Relaxed surfaces of AlMo4Se8 (F-43m)

Miller indices refer to the conventional cell with roughly a = 10.3 Å. A slab's termination, or an adsorbate's site, needn't be the most stable one. Unless it was free, the lattice is the bulk crystal's, which may come from another functional.

A (100) slab (2 Al, 8 Mo and 16 Se atoms, net moment 2 μB), relaxed in r2SCAN:
26
Lattice="7.2507 0 0 -0.0071 7.2507 0 0 0 22.5257" pbc="T T F"
Se 1.916 0.031 7.251
Se 5.394 0.029 7.25
Se 1.61 3.657 7.348
Se 5.693 3.655 7.347
Mo 0.029 1.525 7.867
Mo 0.023 5.787 7.868
Al 3.652 3.656 8.623
Mo 1.515 0.031 9.717
Mo 5.795 0.029 9.717
Se 3.655 1.69 10.063
Se 3.649 5.62 10.063
Se 0.029 1.938 10.223
Se 0.024 5.373 10.225
Se 1.744 3.654 12.303
Se 5.56 3.656 12.301
Se 1.995 0.029 12.463
Se 5.316 0.031 12.462
Mo 3.653 2.17 12.809
Mo 3.651 5.14 12.809
Al 0.029 0.03 13.902
Mo 2.157 3.655 14.659
Mo 5.145 3.656 14.657
Se 0.026 2.072 15.178
Se 0.025 5.239 15.179
Se 3.652 1.769 15.275
Se 3.65 5.542 15.275

A (511) slab (6 Al, 24 Mo and 48 Se atoms, net moment 6 μB), relaxed in r2SCAN with the first 34 atoms held:
78
Lattice="7.2507 0 0 -3.5832 18.8946 0 0 0 27.6011" pbc="T T F"
Se 0.008 6.135 11.422
Se 3.656 6.437 11.478
Mo 1.472 8.111 11.535
Mo -1.421 8.135 11.592
Al 3.689 11.902 11.581
Mo 0.056 17.103 11.974
Se 1.976 0.395 12.221
Se 5.302 0.398 12.226
Se 3.657 9.638 12.384
Se 0.037 9.908 12.446
Mo 3.673 2.391 13.203
Se 1.696 3.876 13.216
Se 5.604 3.917 13.189
Se 0.001 13.114 13.388
Se 3.649 13.416 13.445
Mo 1.465 15.09 13.501
Al -3.569 18.881 13.547
Mo -1.428 15.114 13.559
Mo 3.632 5.188 13.94
Se 1.969 7.374 14.187
Se 5.295 7.377 14.192
Se 3.65 16.617 14.35
Se 0.029 16.887 14.412
Mo 3.666 9.37 15.169
Se -1.653 10.896 15.155
Se 1.689 10.855 15.182
Se 3.577 1.199 15.354
Se -0.026 1.501 15.411
Mo 2.148 3.198 15.525
Mo 5.041 3.175 15.467
Al 0.007 6.965 15.513
Mo 3.625 12.167 15.906
Se -1.963 14.356 16.158
Se 1.962 14.353 16.154
Se 1.993 2.108 7.311
Se 5.307 2.108 7.312
Mo 0.025 0.703 7.558
Mo 0.025 3.297 8.31
Se 1.63 5.407 8.28
Se 5.688 5.413 8.291
Se 1.984 8.898 9.198
Se 5.374 8.869 9.247
Mo 0.069 7.336 9.361
Se 3.696 18.014 9.374
Se 0.064 18.398 9.491
Mo 1.53 1.155 9.646
Mo 5.766 1.153 9.645
Al 3.66 4.99 9.551
Mo 0.053 10.163 10.102
Se 1.672 12.303 10.236
Se -1.556 12.299 10.251
Se 3.651 2.708 10.416
Se 0.022 2.854 10.65
Se -1.846 15.727 11.196
Se 1.994 15.78 11.156
Mo 0.102 14.208 11.289
Se -0.023 4.716 16.255
Se 3.605 4.971 16.41
Se -1.703 17.859 17.003
Se 1.73 17.859 17.015
Mo 3.637 16.294 17.09
Se 3.622 8.212 17.405
Se -0.004 8.543 17.395
Mo 2.121 10.185 17.398
Mo 5.117 10.191 17.364
Al 0.002 13.925 17.553
Mo -0.027 0.277 17.892
Se 1.621 2.427 18.145
Se 5.538 2.41 18.119
Se -0.001 11.62 18.286
Se 3.623 11.898 18.384
Al 3.579 1.389 18.762
Se 3.595 15.226 19.346
Se -0.02 15.546 19.328
Mo -2.178 17.214 19.274
Mo 2.114 17.208 19.291
Se -0.024 18.543 20.304
Se 7.178 0.002 20.376

A (311) slab (4 Al, 16 Mo and 32 Se atoms, net moment 4 μB), relaxed in r2SCAN with the first 20 atoms held:
52
Lattice="7.2507 0 0 -3.5762 12.0767 0 0 0 27.3625" pbc="T T F"
Mo 0.063 10.566 11.549
Se 1.976 0.606 12.149
Se 5.302 0.608 12.154
Se 0.008 6.4 12.295
Se 3.656 6.689 12.4
Mo 1.472 8.331 12.728
Mo -1.421 8.345 12.789
Mo 3.673 2.415 13.443
Al -3.562 12.064 13.391
Se 1.696 3.879 13.697
Se 5.604 3.924 13.677
Se 3.657 9.699 13.815
Se 0.037 9.955 13.92
Mo 3.632 5.055 14.625
Se -1.956 7.174 15.231
Se 1.969 7.172 15.225
Se 3.577 0.889 15.372
Se -0.026 1.178 15.476
Mo 5.041 2.82 15.804
Mo 2.148 2.834 15.865
Mo 0.028 1.661 7.594
Se 2 3.08 7.576
Se 5.31 3.086 7.578
Mo 0.032 4.092 8.756
Se -1.551 6.179 9.079
Se 1.645 6.175 9.057
Se 3.704 11.882 9.128
Se 3.65 0.166 9.31
Mo 1.531 1.77 9.73
Mo 5.77 1.769 9.73
Al 3.67 5.57 10.266
Mo 0.098 7.888 10.437
Se 2.019 9.419 10.549
Se -1.868 9.371 10.576
Se 3.654 3.178 10.741
Se 0.027 3.284 10.997
Al 0.008 6.537 16.514
Mo 3.643 8.937 16.462
Se -1.698 10.495 16.631
Se 1.737 10.496 16.641
Se -0.023 4.199 16.842
Se 3.604 4.443 17.027
Mo 3.647 11.645 17.723
Se 1.626 1.645 18.324
Se 5.539 1.637 18.297
Se 3.614 7.522 18.519
Se -0.003 7.849 18.537
Al 3.583 0.521 18.767
Mo -2.154 9.49 18.768
Mo 2.129 9.484 18.78
Se -0.007 10.633 20.008
Se 3.614 10.968 20.128

A (111) slab (2 Al, 8 Mo and 16 Se atoms, net moment 2 μB), relaxed in r2SCAN with the first 10 atoms held:
26
Lattice="7.2507 0 0 -3.5691 6.3114 0 0 0 25.1242" pbc="T T F"
Se 1.976 1.138 11.165
Se 5.302 1.137 11.171
Se 3.664 4.032 11.165
Se 0.044 4.204 11.382
Al -3.555 6.303 11.948
Mo 3.673 2.087 13.176
Se 1.696 3.24 14.112
Se -1.646 3.29 14.117
Se 0.008 6.125 14.117
Se 7.225 0.015 14.349
Mo 0.045 4.203 7.575
Se 0.025 1.872 8.174
Se -1.967 5.377 8.183
Se 2.065 5.368 8.174
Se 3.654 2.098 8.455
Mo -1.443 3.35 9.608
Mo 1.515 3.346 9.6
Mo 0.056 5.919 9.608
Mo 2.142 1.247 15.521
Mo 5.014 1.305 15.485
Mo 3.651 3.833 15.521
Al 0.004 4.227 16.873
Se -0.043 1.941 17.05
Se 1.971 5.394 17.05
Se -1.973 5.38 17.08
Se 3.563 2.151 17.343

A (211) slab (5 Al, 20 Mo and 40 Se atoms, net moment 4.9 μB), relaxed in r2SCAN with the first 29 atoms held:
65
Lattice="7.2507 0 0 0.1054 17.8547 0 0 0 26.7531" pbc="T T F"
Se 0.044 3.779 11.14
Se 0.087 12.719 11.161
Mo 0.104 8.33 11.452
Mo 2.261 14.284 11.829
Mo 5.153 14.28 11.767
Se 1.976 0.812 11.946
Se 2.035 9.776 11.943
Se 5.302 0.813 11.952
Se 5.377 9.728 11.955
Se 7.258 6.494 13.089
Mo 0.063 10.727 13.071
Se 7.338 15.44 13.073
Al 0.12 17.843 13.063
Se 3.656 6.761 13.242
Se 3.718 15.675 13.221
Mo 3.673 2.371 13.532
Mo 1.472 8.322 13.848
Mo 5.83 8.325 13.91
Se 1.696 3.769 14.035
Se 5.604 3.817 14.023
Se 1.726 12.71 14.033
Se 5.65 12.708 14.027
Al 3.689 11.885 15.144
Se 3.577 0.535 15.169
Mo 3.632 4.768 15.152
Se 3.657 9.482 15.154
Se 7.225 0.802 15.322
Se 7.287 9.716 15.302
Mo 0.097 14.267 15.613
Mo 0.025 2.658 7.551
Se 2.011 4.036 7.76
Se 5.302 4.051 7.778
Se 0.021 0.592 8.786
Se 3.648 0.883 9.061
Mo 0.039 4.886 9.072
Mo 3.694 14.423 9.619
Mo 1.525 2.424 9.703
Mo 5.783 2.431 9.712
Se 1.66 6.871 9.797
Se 5.701 6.868 9.824
Se 5.712 15.746 9.775
Se 1.689 15.751 9.843
Al 3.676 6.064 10.92
Se 3.694 12.401 10.938
Se 3.658 3.614 10.968
Mo 3.722 16.73 10.976
Mo 2.141 2.353 16.027
Mo 5.016 2.388 15.964
Se 2.004 15.768 16.026
Se 5.425 15.756 16.017
Se 1.962 6.743 16.069
Se 5.281 6.753 16.1
Al 7.245 5.582 16.308
Se 7.207 3.49 17.254
Mo 7.33 16.703 17.277
Se 3.569 3.806 17.439
Se 7.321 12.482 17.356
Se 3.695 12.813 17.398
Mo 1.558 14.376 17.938
Mo 5.825 14.369 17.938
Se 1.629 0.778 18.234
Se 5.533 0.777 18.199
Al 3.691 17.445 18.473
Se 3.696 15.298 19.356
Se 7.312 15.604 19.518
